Relaxed structures: Amm2 BaTiO3(010) on Fd-3m Si(100)

2 cells of BaTiO3(010) on 3 of Si(100), with [100] along [011]; the film is strained by +1.4% and −3.3% in the plane and +1.9% along its normal. The learned potential PET-MAD placed the film on the substrate, for up to three pairs of terminations. DFT then relaxed up to 6 Å on each side of the interface, with the rest of the substrate held and the rest of the film rigid, and the same atoms of each slab alone.

The interface (14 Ba, 6 H, 42 O, 51 Si and 14 Ti atoms), relaxed in r2SCAN+rVV10:
127
Lattice="3.8403 0 0 0 11.5209 0 0 0 57.6" pbc="T T F"
H 1.923 1.66 6.674
H 1.923 5.5 6.674
H 1.923 9.34 6.674
H 1.915 3.691 7.824
H 1.915 7.531 7.824
H 1.915 11.371 7.824
Si 1.92 2.223 8.047
Si 1.92 6.063 8.047
Si 1.92 9.904 8.047
Si 3.839 1.896 9.338
Si 3.839 5.736 9.338
Si 3.839 9.576 9.338
Si 0 3.818 10.695
Si 0 7.658 10.695
Si 0 11.498 10.695
Si 1.92 0.002 12.051
Si 1.92 3.842 12.051
Si 1.92 7.683 12.051
Si 1.92 1.92 13.406
Si 1.92 5.76 13.406
Si 1.92 9.601 13.406
Si 0 1.92 14.763
Si 0 5.76 14.763
Si 0 9.601 14.763
Si 0 0 16.121
Si 0 3.84 16.121
Si 0 7.681 16.121
Si 1.92 0 17.479
Si 1.92 3.84 17.479
Si 1.92 7.681 17.479
Si 1.92 1.92 18.837
Si 1.92 5.76 18.837
Si 1.92 9.601 18.837
Si 0 1.92 20.194
Si 0 5.76 20.194
Si 0 9.601 20.194
Si 0 0 21.552
Si 0 3.84 21.552
Si 0 7.681 21.552
Si 1.92 0 22.91
Si 1.92 3.84 22.91
Si 1.92 7.681 22.91
Si 1.92 1.92 24.268
Si 1.92 5.76 24.268
Si 1.92 9.601 24.268
Si 0 9.6 25.573
Si 0 1.943 25.652
Si 0 5.726 25.674
Si 0 11.49 26.934
Si 0 7.718 26.952
Si 0.001 3.819 27.131
Si 1.92 7.851 28.322
Si 1.92 11.361 28.279
Si 1.921 3.801 28.593
Si 1.921 1.683 29.631
Si 1.92 5.925 29.571
Si 1.92 9.643 29.849
O 1.92 1.27 31.228
O 1.921 6.346 31.166
Ba 0 8.168 32.321
O 0.001 11.034 32.456
Ba 0 2.42 32.562
O 0 5.113 32.588
Ti 1.919 11.148 32.599
Ti 1.92 5.355 32.805
O 1.92 9.605 33.809
O 1.92 0.932 33.928
O 1.92 6.725 33.937
O 1.921 3.823 33.971
O 0 8.161 35.283
O 0 2.37 35.365
Ti 1.92 8.314 35.389
Ba 0 11.097 35.395
Ti 1.92 2.494 35.465
Ba 0 5.342 35.494
O 1.92 9.622 36.72
O 1.92 3.846 36.775
O 1.92 1.007 36.862
O 1.92 6.777 36.857
Ba 0 2.519 38.276
O 0 5.263 38.275
Ti 1.92 5.502 38.276
Ba 0 8.28 38.276
O 0 11.024 38.275
Ti 1.92 11.263 38.276
O 1.921 0.942 39.678
O 1.921 6.703 39.678
O 1.919 3.824 39.759
O 1.919 9.585 39.759
O 0 2.383 41.162
Ti 1.92 2.622 41.163
Ba 0 5.4 41.163
O 0 8.143 41.162
Ti 1.92 8.382 41.163
Ba 0 11.16 41.163
O 1.919 0.944 42.646
O 1.921 3.823 42.565
O 1.919 6.705 42.646
O 1.921 9.583 42.565
O 0 5.263 44.049
O 0 11.024 44.049
Ba 0 2.519 44.05
Ti 1.92 5.502 44.051
Ba 0 8.28 44.05
Ti 1.92 11.263 44.051
O 1.921 0.942 45.453
O 1.919 3.824 45.533
O 1.921 6.703 45.453
O 1.919 9.585 45.533
O 3.84 2.381 46.94
Ba 0.001 5.376 46.9
O 3.84 8.141 46.94
Ba 0.001 11.137 46.9
Ti 1.921 2.61 46.954
Ti 1.921 8.37 46.954
O 1.919 0.977 48.339
O 1.919 6.738 48.339
O 1.92 3.792 48.371
O 1.92 9.552 48.371
Ti 1.922 5.625 49.769
Ti 1.922 11.385 49.769
Ba 0.002 2.516 49.898
O 0 5.157 49.884
Ba 0.002 8.276 49.898
O 0 10.918 49.884
O 1.921 1.092 50.991
O 1.921 6.852 50.991

The strained slab of Amm2 BaTiO3(010) alone (14 Ba, 42 O and 14 Ti atoms), relaxed in r2SCAN+rVV10:
70
Lattice="3.8403 0 0 0 11.5209 0 0 0 33.6" pbc="T T F"
O 1.919 1.12 6.983
O 1.919 6.881 6.983
Ba 3.839 2.534 8.085
O 3.839 5.182 8.095
Ba 3.839 8.294 8.085
O 3.839 10.942 8.096
Ti 1.919 5.645 8.197
Ti 1.919 11.405 8.197
O 1.919 0.992 9.635
O 1.919 3.81 9.59
O 1.919 6.753 9.635
O 1.919 9.571 9.59
O 3.839 2.398 11.02
Ti 1.919 2.625 11.013
O 3.839 8.158 11.02
Ti 1.919 8.385 11.013
Ba 3.839 5.39 11.056
Ba 3.839 11.151 11.056
O 1.919 3.861 12.406
O 1.919 9.621 12.406
O 1.919 0.975 12.535
O 1.919 6.735 12.535
Ba 3.839 2.523 13.913
O 3.84 5.267 13.912
Ti 1.919 5.506 13.914
Ba 3.839 8.283 13.913
O 3.84 11.027 13.912
Ti 1.919 11.266 13.914
O 1.92 0.946 15.315
O 1.92 6.706 15.315
O 1.919 3.828 15.396
O 1.919 9.588 15.396
O 3.84 2.386 16.799
Ti 1.919 2.625 16.801
Ba 3.839 5.403 16.8
O 3.84 8.147 16.799
Ti 1.919 8.386 16.801
Ba 3.839 11.164 16.8
O 1.92 3.826 18.203
O 1.92 9.587 18.203
O 1.919 0.948 18.283
O 1.919 6.708 18.283
Ba 3.839 2.523 19.688
O 3.84 5.267 19.686
Ti 1.919 5.506 19.688
Ba 3.839 8.283 19.688
O 3.84 11.027 19.686
Ti 1.919 11.266 19.688
O 1.92 0.946 21.09
O 1.92 6.706 21.09
O 1.919 3.828 21.17
O 1.919 9.588 21.17
Ba 3.84 5.38 22.538
Ba 3.84 11.14 22.538
O 3.839 2.384 22.578
Ti 1.92 2.613 22.591
O 3.839 8.145 22.578
Ti 1.92 8.374 22.591
O 1.918 0.981 23.976
O 1.919 3.795 24.008
O 1.918 6.741 23.976
O 1.919 9.556 24.008
Ti 1.921 5.628 25.406
Ti 1.921 11.389 25.406
Ba 0.001 2.519 25.536
O 3.84 5.161 25.521
Ba 0.001 8.28 25.536
O 3.84 10.921 25.521
O 1.92 1.095 26.628
O 1.92 6.856 26.628
